Relaxed point defects in ZnCd4Te5 (I-4m2)

Each is one defect in a periodic cell, named by the atoms that it adds and removes. Nearby atoms may have rearranged, and its site needn't be the most stable one. Unless it was free, the lattice is the bulk crystal's, which may come from another functional.

One interstitial Cd atom (Cd41Te50Zn10, charge +2), relaxed in r2SCAN+rVV10:
101
Lattice="13.6084 -4.5361 0 -4.5361 -13.6084 0 2.2681 2.2681 -16.1673" pbc="T T T"
Zn 2.265 -11.332 -16.154
Zn 6.808 -6.809 -16.159
Zn 6.806 -2.275 -16.162
Te 6.778 -13.613 -14.771
Te 11.375 -13.617 -14.764
Te 2.276 -9.065 -14.75
Te 11.306 -9.062 -14.766
Te 2.294 -4.526 -14.764
Te 6.8 -4.539 -14.755
Te 11.312 -4.533 -14.77
Te 2.298 -0.006 -14.774
Te 6.814 -0.002 -14.763
Te 6.799 -9.072 -14.747
Cd 9.075 -13.441 -13.216
Cd -0.005 -4.711 -13.211
Cd 13.611 -4.534 -13.203
Cd 4.525 -13.588 -13.08
Cd 0.025 -9.07 -13.083
Cd 4.537 -9.077 -13.078
Cd 9.052 -9.08 -13.082
Cd 4.548 -4.566 -13.08
Cd 9.055 -4.535 -13.094
Cd 4.557 -0.01 -13.104
Te 9.079 -15.837 -11.429
Te 0.048 -11.353 -11.444
Te 4.542 -11.34 -11.415
Te 9.068 -11.339 -11.397
Te 0 -6.814 -11.394
Te 4.53 -6.813 -11.413
Te 9.028 -6.801 -11.436
Te 13.597 -6.844 -11.43
Te 4.566 -2.275 -11.443
Te 9.043 -2.268 -11.437
Cd 11.337 -11.35 -9.751
Cd 2.371 -2.395 -9.753
Cd -2.141 -11.251 -9.748
Cd 2.295 -11.329 -9.745
Cd 6.791 -11.322 -9.75
Cd 11.218 -6.913 -9.741
Cd 2.28 -6.834 -9.749
Cd 6.778 -6.822 -9.742
Cd 13.6 -4.534 -9.722
Cd 6.802 -2.266 -9.741
Cd 11.235 -2.165 -9.736
Te 2.272 -13.606 -8.096
Te 6.81 -13.57 -8.057
Te -2.265 -9.053 -8.058
Te 2.274 -9.08 -8.082
Te 6.798 -9.073 -8.082
Te 11.335 -9.111 -8.054
Te 2.257 -4.584 -8.058
Te 6.792 -4.538 -8.101
Te 2.325 -0.016 -8.058
Te 11.284 -4.539 -8.043
Cd 4.532 -13.575 -6.409
Cd 9.077 -13.586 -6.396
Cd 0.024 -9.059 -6.417
Cd 4.536 -9.071 -6.415
Cd 9.044 -9.085 -6.412
Cd -0.007 -4.562 -6.394
Cd 4.534 -4.563 -6.41
Cd 0.188 -13.612 -6.253
Cd 8.866 -4.517 -6.25
Cd 13.616 -4.543 -6.285
Te 4.532 -6.813 -4.752
Te 9.08 -15.847 -4.735
Te -0.006 -11.306 -4.728
Te 4.539 -11.328 -4.746
Te 9.073 -11.333 -4.739
Te 0.002 -6.816 -4.739
Te 9.075 -6.831 -4.736
Te -0.006 -2.306 -4.729
Te 4.524 -2.312 -4.729
Te 9.078 -2.216 -4.723
Cd 6.818 -15.874 -3.058
Cd -2.267 -11.343 -3.057
Cd 2.287 -11.333 -3.071
Cd 6.805 -11.339 -3.081
Cd 11.342 -11.345 -3.083
Cd 2.27 -6.813 -3.081
Cd 6.784 -6.81 -3.078
Cd 11.333 -6.803 -3.062
Cd 2.257 -2.278 -3.054
Cd 6.798 -2.263 -3.049
Te -2.261 -13.613 -1.411
Te 2.26 -13.599 -1.408
Te 6.802 -13.605 -1.41
Te -2.26 -9.069 -1.408
Te 2.277 -9.071 -1.41
Te 6.797 -9.074 -1.415
Te 11.337 -9.078 -1.418
Te 2.274 -4.55 -1.412
Te 6.803 -4.544 -1.415
Te 11.349 -4.537 -1.412
Zn 4.53 -13.59 -0.007
Zn 9.076 -13.609 -0.02
Zn 0.015 -9.077 -0.008
Zn 9.064 -9.066 -0.029
Zn -0.001 -4.54 -0.031
Zn 9.079 -4.535 -0.023
Zn 0.009 -0.007 -0.019

One interstitial Zn atom (Cd40Te50Zn11, charge +2), relaxed in r2SCAN+rVV10:
101
Lattice="13.6084 -4.5361 0 -4.5361 -13.6084 0 2.2681 2.2681 -16.1673" pbc="T T T"
Zn 6.796 -11.333 -16.151
Zn 2.278 -6.803 -16.153
Zn 11.343 -11.338 -16.148
Te 6.784 -13.626 -14.75
Te 2.281 -9.071 -14.759
Te 6.796 -9.067 -14.76
Te 2.284 -4.512 -14.751
Te 6.799 -4.544 -14.775
Te 11.3 -4.531 -14.789
Te 2.3 0.006 -14.786
Te 6.812 -0.003 -14.775
Te 11.365 -13.621 -14.743
Te 11.314 -9.049 -14.746
Cd 9.071 -13.53 -13.157
Cd -0.003 -4.627 -13.164
Cd 13.602 -4.535 -13.234
Cd 4.515 -13.593 -13.084
Cd 4.54 -9.069 -13.084
Cd 9.045 -9.12 -13.085
Cd 0.032 -9.026 -13.084
Cd 4.556 -4.552 -13.089
Cd 9.053 -4.556 -13.103
Cd 4.555 0.015 -13.107
Te 0.045 -11.32 -11.454
Te 9.025 -6.828 -11.451
Te 4.568 -2.261 -11.455
Te 9.04 -2.279 -11.453
Te 9.073 -15.942 -11.354
Te 9.065 -11.371 -11.395
Te 4.544 -11.336 -11.424
Te 0.006 -6.776 -11.391
Te 4.529 -6.803 -11.421
Te 13.606 -6.74 -11.36
Cd 2.29 -11.313 -9.757
Cd 11.338 -11.339 -9.751
Cd 6.782 -6.831 -9.755
Cd 6.804 -2.268 -9.754
Cd 6.785 -11.322 -9.744
Cd -2.136 -11.211 -9.748
Cd 11.208 -6.925 -9.747
Cd 2.287 -6.819 -9.743
Zn 13.625 -4.545 -9.741
Cd 2.392 -2.397 -9.742
Cd 11.216 -2.142 -9.74
Te 2.244 -13.599 -8.115
Te 2.271 -9.074 -8.079
Te 6.8 -9.071 -8.077
Te 6.836 -4.544 -8.116
Te 11.413 -4.535 -8.131
Te 2.215 0.002 -8.132
Te 6.781 -13.562 -8.045
Te 11.336 -13.568 -8.044
Te 11.344 -9.109 -8.045
Te 2.288 -4.582 -8.042
Cd 4.485 -13.58 -6.41
Cd 9.055 -13.587 -6.396
Cd 0.021 -9.059 -6.408
Cd 4.534 -9.079 -6.409
Cd 9.052 -9.097 -6.407
Cd 0.012 -4.564 -6.391
Cd 4.59 -4.563 -6.416
Cd 0.101 -13.604 -6.335
Cd 8.987 -4.531 -6.341
Cd 13.618 -4.532 -6.248
Te 4.549 -6.814 -4.752
Te 9.102 -6.819 -4.76
Te 4.522 -2.29 -4.763
Te 9.095 -2.243 -4.758
Te 9.068 -15.83 -4.71
Te -0.027 -11.325 -4.748
Te 4.516 -11.337 -4.74
Te 9.064 -11.34 -4.726
Te -0.001 -6.817 -4.729
Te 0.002 -2.31 -4.717
Cd 6.786 -11.354 -3.079
Cd 11.336 -11.354 -3.071
Cd 2.251 -11.345 -3.077
Cd 2.282 -6.814 -3.089
Cd 6.818 -6.803 -3.098
Cd 11.339 -6.802 -3.056
Cd 2.276 -2.272 -3.058
Cd 6.806 -2.261 -3.109
Cd 6.799 -15.855 -3.045
Cd -2.269 -11.326 -3.047
Te -2.257 -13.605 -1.413
Te 2.277 -13.618 -1.424
Te 6.804 -13.597 -1.383
Te -2.267 -9.067 -1.384
Te 2.256 -9.074 -1.42
Te 6.794 -9.073 -1.434
Te 11.334 -9.079 -1.412
Te 2.274 -4.551 -1.42
Te 6.797 -4.528 -1.443
Te 11.336 -4.529 -1.409
Zn -4.53 -13.599 -0.027
Zn 0.017 -13.606 -0.009
Zn 4.525 -9.077 -0.026
Zn 9.054 -9.071 -0.032
Zn 0.002 -4.535 -0.031
Zn 4.54 -4.545 -0.014
Zn 9.051 -4.524 -0.031

Te in place of one Zn atom (Cd40Te51Zn9, charge +2), relaxed in r2SCAN+rVV10:
100
Lattice="13.6084 -4.5361 0 -4.5361 -13.6084 0 2.2681 2.2681 -16.1673" pbc="T T T"
Zn 6.807 -6.807 -16.164
Zn 2.417 -11.34 -16.086
Zn 6.833 -11.327 -16.146
Zn 6.779 -2.282 -16.146
Zn 11.19 -2.265 -16.085
Te 6.813 -9.069 -14.752
Te 6.796 -4.541 -14.754
Te 6.79 -13.6 -14.747
Te 2.297 -9.069 -14.75
Te 11.337 -9.033 -14.734
Te 2.268 -4.57 -14.728
Te 11.307 -4.533 -14.746
Te 6.812 -0.008 -14.749
Te 11.357 -13.361 -14.583
Te 2.241 -0.236 -14.597
Cd 4.572 -9.075 -13.059
Cd 9.058 -9.046 -13.068
Cd 4.552 -4.561 -13.065
Cd -0.004 -4.535 -13.066
Cd 9.032 -4.534 -13.057
Cd 4.531 -13.608 -13.044
Cd 8.96 -13.586 -12.99
Cd 0.143 -9.074 -12.972
Cd 13.46 -4.529 -12.969
Cd 4.637 -0.022 -12.994
Te 9.074 -15.858 -11.384
Te -0.005 -11.355 -11.388
Te 4.541 -11.34 -11.411
Te 9.075 -11.304 -11.395
Te 0.004 -6.782 -11.385
Te 4.539 -6.815 -11.405
Te 9.07 -6.795 -11.405
Te 13.605 -6.824 -11.386
Te 4.534 -2.303 -11.394
Te 9.067 -2.268 -11.411
Cd -2.268 -11.334 -9.712
Cd 2.292 -11.341 -9.731
Cd 6.797 -11.329 -9.732
Cd 11.338 -11.338 -9.723
Cd 2.29 -6.807 -9.728
Cd 6.804 -6.809 -9.737
Cd 11.319 -6.808 -9.729
Cd 2.27 -2.278 -9.722
Cd 6.811 -2.274 -9.731
Cd 11.313 -2.253 -9.729
Te 2.273 -13.611 -8.087
Te 6.803 -13.598 -8.079
Te -2.263 -9.066 -8.071
Te 2.276 -9.075 -8.081
Te 6.799 -9.068 -8.076
Te 11.334 -9.071 -8.072
Te 2.271 -4.542 -8.071
Te 6.803 -4.541 -8.082
Te 11.332 -4.531 -8.091
Te 2.274 -0.003 -8.083
Cd 13.602 -4.532 -6.457
Cd 0.007 -13.604 -6.435
Cd 4.535 -13.589 -6.424
Cd 9.07 -13.584 -6.43
Cd 0.013 -9.061 -6.427
Cd 4.538 -9.072 -6.41
Cd 9.061 -9.086 -6.422
Cd -0.002 -4.565 -6.43
Cd 4.542 -4.558 -6.422
Cd 9.068 -4.544 -6.432
Te 9.073 -15.882 -4.776
Te 0.035 -11.339 -4.769
Te 4.544 -11.34 -4.75
Te 9.038 -6.808 -4.764
Te -0.001 -2.261 -4.781
Te 4.561 -2.269 -4.775
Te 9.046 -2.269 -4.775
Te 9.07 -11.342 -4.745
Te 0.004 -6.806 -4.746
Te 4.527 -6.806 -4.748
Cd 6.795 -15.765 -3.177
Cd -2.256 -11.219 -3.181
Cd 11.335 -6.935 -3.183
Cd 2.275 -2.389 -3.18
Cd 2.289 -11.322 -3.089
Cd 6.805 -11.323 -3.093
Cd 11.342 -11.342 -3.112
Cd 2.266 -6.826 -3.092
Cd 6.782 -6.82 -3.087
Cd 6.803 -2.265 -3.083
Te -2.018 -13.61 -1.571
Te 11.094 -4.543 -1.571
Te 2.318 -13.601 -1.423
Te 6.814 -13.599 -1.411
Te -2.253 -9.057 -1.408
Te 2.273 -9.072 -1.408
Te 6.799 -9.073 -1.41
Te 11.324 -9.091 -1.407
Te 2.258 -4.55 -1.41
Te 6.756 -4.539 -1.425
Zn 9.083 -13.471 -0.067
Zn -0.012 -4.675 -0.068
Zn 0.021 -9.077 -0.006
Zn 9.048 -9.058 -0.006
Te 0.002 0.001 -0.002

Te in place of one Cd atom (Cd39Te51Zn10, charge +2), relaxed in r2SCAN+rVV10:
100
Lattice="13.6084 -4.5361 0 -4.5361 -13.6084 0 2.2681 2.2681 -16.1673" pbc="T T T"
Zn 6.809 -2.278 -16.156
Zn 11.253 -11.353 -16.087
Zn 2.369 -11.334 -16.09
Zn 6.803 -11.333 -16.127
Zn 2.368 -6.816 -16.098
Zn 6.832 -6.799 -16.131
Zn 11.324 -6.799 -16.149
Zn 2.261 -2.266 -16.143
Zn 11.323 -2.272 -16.134
Zn 15.77 -2.257 -16.107
Te 6.804 -13.606 -14.746
Te 11.336 -13.614 -14.722
Te 2.28 -9.073 -14.72
Te 6.811 -9.069 -14.74
Te 11.35 -9.073 -14.739
Te 2.268 -4.54 -14.734
Te 6.812 -4.531 -14.739
Te 11.342 -4.541 -14.741
Te 2.279 0.007 -14.741
Te 6.802 -0.003 -14.744
Cd 4.546 -13.61 -13.066
Cd 9.05 -13.606 -13.054
Cd 9.069 -9.072 -13.059
Cd 4.558 -4.553 -13.061
Cd 9.077 -4.541 -13.064
Cd 13.598 -4.537 -13.066
Cd 0.004 -9.072 -13.047
Cd 4.565 -9.073 -13.05
Cd 0.001 -4.538 -13.045
Cd 4.543 -0.008 -13.05
Te 9.07 -15.88 -11.412
Te 0.01 -11.344 -11.409
Te 4.545 -11.347 -11.409
Te 9.076 -11.339 -11.408
Te 0.005 -6.807 -11.4
Te 4.542 -6.81 -11.399
Te 9.079 -6.805 -11.407
Te 13.615 -6.801 -11.408
Te 4.536 -2.282 -11.413
Te 9.066 -2.269 -11.413
Cd -2.267 -11.344 -9.771
Cd 2.279 -11.34 -9.758
Cd 11.34 -11.325 -9.751
Cd 2.272 -2.295 -9.752
Cd 6.803 -2.285 -9.751
Cd 11.336 -2.275 -9.766
Cd 6.812 -11.334 -9.748
Cd 2.275 -6.797 -9.743
Cd 6.813 -6.809 -9.743
Cd 11.342 -6.816 -9.749
Te 2.282 -13.607 -8.088
Te 6.795 -13.62 -8.088
Te -2.263 -9.08 -8.098
Te 2.291 -9.08 -8.082
Te 6.815 -9.077 -8.082
Te 11.345 -9.074 -8.074
Te 2.271 -4.54 -8.067
Te 6.803 -4.538 -8.082
Te 11.322 -4.535 -8.085
Te 2.27 -0.002 -8.102
Cd -0.001 -13.726 -6.486
Cd 9.079 -13.513 -6.482
Cd 0.005 -8.969 -6.484
Cd 13.608 -4.659 -6.493
Cd 4.54 -13.611 -6.415
Cd 4.56 -9.051 -6.417
Cd 9.076 -9.069 -6.421
Cd 4.541 -4.552 -6.419
Cd 9.056 -4.563 -6.417
Cd 0.002 -4.543 -6.424
Te 8.954 -15.89 -4.832
Te 0.131 -11.351 -4.833
Te 4.539 -11.335 -4.766
Te 9.079 -2.279 -4.767
Te 9.061 -11.341 -4.736
Te 0.019 -6.801 -4.729
Te 4.548 -6.801 -4.743
Te 9.066 -6.815 -4.747
Te -0.015 -2.282 -4.73
Te 4.555 -2.28 -4.732
Te -2.259 -11.341 -3.121
Cd 6.791 -11.326 -3.071
Cd 11.342 -11.264 -3.13
Cd 2.298 -6.793 -3.079
Cd 6.808 -6.807 -3.074
Cd 11.313 -6.825 -3.083
Cd 2.271 -2.347 -3.132
Cd 6.828 -2.299 -3.071
Cd 6.712 -15.879 -3.004
Cd 2.371 -11.338 -2.999
Te 2.286 -13.63 -1.408
Te 6.793 -13.597 -1.402
Te 2.296 -9.055 -1.398
Te 6.805 -9.072 -1.402
Te 11.336 -9.073 -1.386
Te 11.314 -4.557 -1.408
Te 2.261 -4.54 -1.39
Te 6.804 -4.547 -1.398
Te -2.269 -13.69 -1.319
Te -2.264 -8.981 -1.31

One Zn vacancy (Cd40Te50Zn9, charge -2), relaxed in r2SCAN+rVV10:
99
Lattice="13.6084 -4.5361 0 -4.5361 -13.6084 0 2.2681 2.2681 -16.1673" pbc="T T T"
Zn 6.854 -11.363 -16.157
Zn 2.255 -6.846 -16.164
Zn 6.809 -6.808 -16.164
Zn 11.345 -11.362 -16.061
Zn 2.254 -2.237 -16.066
Te 11.338 -13.673 -14.889
Te 2.26 0.075 -14.895
Te 2.266 -9.1 -14.752
Te 11.34 -9.023 -14.755
Te 2.262 -4.576 -14.753
Te 6.8 -4.534 -14.751
Te 11.342 -4.506 -14.756
Te 6.792 0.006 -14.752
Te 6.809 -13.618 -14.744
Te 6.809 -9.074 -14.745
Cd 9.178 -13.595 -13.166
Cd -0.108 -9.05 -13.171
Cd 13.711 -4.554 -13.169
Cd 4.423 -0.014 -13.172
Cd 4.53 -13.613 -13.108
Cd 4.52 -9.077 -13.092
Cd 9.086 -9.08 -13.078
Cd -0.004 -4.532 -13.077
Cd 4.523 -4.524 -13.083
Cd 9.089 -4.532 -13.097
Te 9.075 -15.878 -11.469
Te -0.018 -11.337 -11.474
Te 9.068 -11.359 -11.422
Te 4.534 -11.348 -11.415
Te -0.006 -6.818 -11.424
Te 4.533 -6.805 -11.415
Te 9.078 -6.798 -11.413
Te 13.607 -6.784 -11.424
Te 9.079 -2.266 -11.414
Te 4.535 -2.248 -11.423
Cd 6.805 -11.357 -9.752
Cd -2.275 -11.347 -9.798
Cd 2.227 -11.341 -9.792
Cd 11.337 -11.345 -9.755
Cd 2.253 -6.791 -9.754
Cd 6.806 -6.801 -9.752
Cd 2.264 -2.251 -9.757
Cd 6.803 -2.261 -9.758
Cd 11.376 -2.275 -9.776
Cd 11.352 -6.796 -9.745
Te 2.26 -13.595 -8.09
Te 6.816 -13.625 -8.079
Te 11.326 -13.624 -8.092
Te 2.254 -9.077 -8.098
Te 6.807 -9.078 -8.083
Te 11.35 -9.072 -8.077
Te 2.259 -4.523 -8.077
Te 6.811 -4.53 -8.078
Te 11.36 -4.527 -8.075
Te 2.254 0.016 -8.082
Cd 9.077 -13.65 -6.384
Cd -0.013 -13.604 -6.409
Cd 4.535 -13.614 -6.42
Cd -0.017 -9.072 -6.418
Cd 4.523 -9.076 -6.421
Cd 9.08 -9.079 -6.403
Cd 0 -4.496 -6.373
Cd 4.533 -4.526 -6.408
Cd 9.088 -4.53 -6.4
Cd 13.615 -4.533 -6.365
Te 4.537 -11.342 -4.754
Te -0.006 -6.804 -4.753
Te 4.527 -6.808 -4.753
Te 9.073 -15.886 -4.693
Te 9.075 -11.353 -4.749
Te -0.019 -11.333 -4.745
Te 9.089 -6.807 -4.743
Te 0.001 -2.253 -4.691
Te 4.52 -2.261 -4.743
Te 9.09 -2.26 -4.743
Cd 2.255 -11.355 -3.085
Cd 6.804 -11.362 -3.07
Cd 11.34 -11.345 -3.055
Cd 2.259 -6.79 -3.068
Cd 6.809 -6.791 -3.084
Cd 6.805 -2.263 -3.088
Cd 6.785 -15.981 -2.996
Cd -2.251 -11.444 -2.994
Cd 11.321 -6.694 -2.993
Cd 2.289 -2.158 -2.993
Te 2.318 -13.611 -1.41
Te 6.832 -13.615 -1.414
Te -2.277 -9.081 -1.411
Te 2.271 -9.079 -1.417
Te 6.802 -9.07 -1.421
Te 11.346 -9.065 -1.423
Te 2.236 -4.531 -1.415
Te 6.764 -4.529 -1.415
Te -2.332 -13.607 -1.274
Te 11.41 -4.532 -1.274
Zn -0.02 -13.619 -0.099
Zn 9.102 -4.522 -0.099
Zn 9.088 -9.024 -0.005
Zn 4.491 -4.517 -0.007

One Cd vacancy (Cd39Te50Zn10, charge -2), relaxed in r2SCAN+rVV10:
99
Lattice="13.6084 -4.5361 0 -4.5361 -13.6084 0 2.2681 2.2681 -16.1673" pbc="T T T"
Zn 2.251 -11.337 -16.152
Zn 11.342 -11.372 -16.135
Zn -2.259 -11.339 -16.123
Zn 2.26 -6.812 -16.143
Zn 11.349 -6.802 -16.14
Zn 11.351 -2.265 -16.149
Zn 2.267 -2.239 -16.129
Zn 6.8 -2.249 -16.149
Te 6.805 -9.08 -14.755
Te 6.802 -4.537 -14.754
Te 6.826 -13.613 -14.727
Te 11.336 -13.614 -14.703
Te 2.243 -9.076 -14.724
Te 11.349 -9.079 -14.741
Te 2.262 -4.533 -14.742
Te 11.365 -4.531 -14.729
Te 2.271 0.006 -14.705
Te 6.778 0.011 -14.726
Cd 4.535 -13.61 -13.081
Cd 4.53 -9.083 -13.074
Cd 9.074 -9.11 -13.058
Cd 4.533 -4.502 -13.056
Cd 9.08 -4.531 -13.077
Cd 9.063 -13.755 -12.966
Cd 0.004 -9.211 -12.97
Cd 0.001 -4.538 -13.024
Cd 13.603 -4.395 -12.971
Cd 4.543 0.144 -12.966
Te 9.084 -11.371 -11.402
Te 4.512 -11.345 -11.402
Te -0.033 -6.828 -11.405
Te 4.527 -6.8 -11.413
Te 9.08 -6.812 -11.415
Te 13.643 -6.781 -11.408
Te 9.096 -2.269 -11.404
Te 4.524 -2.241 -11.402
Te 9.357 -15.882 -11.226
Te -0.283 -11.337 -11.229
Cd 2.122 -11.338 -9.865
Cd 11.485 -2.277 -9.865
Cd 6.803 -11.375 -9.746
Cd 2.234 -6.801 -9.743
Cd 6.804 -6.806 -9.746
Cd 11.375 -6.808 -9.746
Cd 6.805 -2.238 -9.748
Cd 11.331 -11.481 -9.632
Cd 2.276 -2.122 -9.633
Te -2.271 -9.354 -8.275
Te 2.276 0.291 -8.28
Te 2.245 -13.578 -8.091
Te 6.83 -13.645 -8.091
Te 2.24 -9.088 -8.099
Te 6.799 -9.081 -8.078
Te 11.343 -9.097 -8.088
Te 2.267 -4.508 -8.091
Te 6.81 -4.53 -8.079
Te 11.369 -4.523 -8.098
Cd -0.143 -13.617 -6.528
Cd 4.538 -13.609 -6.47
Cd 9.218 -13.604 -6.526
Cd -0.146 -9.064 -6.534
Cd 13.76 -4.548 -6.539
Cd 4.496 -9.08 -6.436
Cd 9.08 -9.084 -6.413
Cd 0.002 -4.537 -6.409
Cd 4.528 -4.527 -6.414
Cd 9.11 -4.534 -6.436
Te 9.079 -15.883 -4.806
Te 4.528 -11.35 -4.755
Te 9.076 -11.371 -4.77
Te -0.009 -11.339 -4.805
Te -0.01 -6.831 -4.774
Te 9.08 -2.261 -4.758
Te 0.009 -2.241 -4.777
Te 4.532 -2.24 -4.77
Te 4.53 -6.809 -4.748
Te 9.077 -6.803 -4.746
Cd 6.844 -15.884 -3.118
Cd 6.807 -11.359 -3.099
Cd -2.27 -11.341 -3.138
Cd 2.226 -11.348 -3.119
Cd 11.34 -11.346 -3.09
Cd 2.244 -6.805 -3.09
Cd 6.802 -6.803 -3.081
Cd 11.363 -6.796 -3.087
Cd 2.267 -2.261 -3.094
Cd 6.803 -2.262 -3.104
Te -2.275 -13.596 -1.421
Te 2.258 -13.608 -1.414
Te 6.809 -13.622 -1.413
Te -2.272 -9.086 -1.415
Te 2.257 -9.083 -1.416
Te 6.813 -9.083 -1.413
Te 11.347 -9.072 -1.412
Te 2.262 -4.534 -1.413
Te 6.805 -4.528 -1.408
Te 11.35 -4.529 -1.408
Zn 4.532 -13.63 0
Zn 4.531 -9.078 -0.007
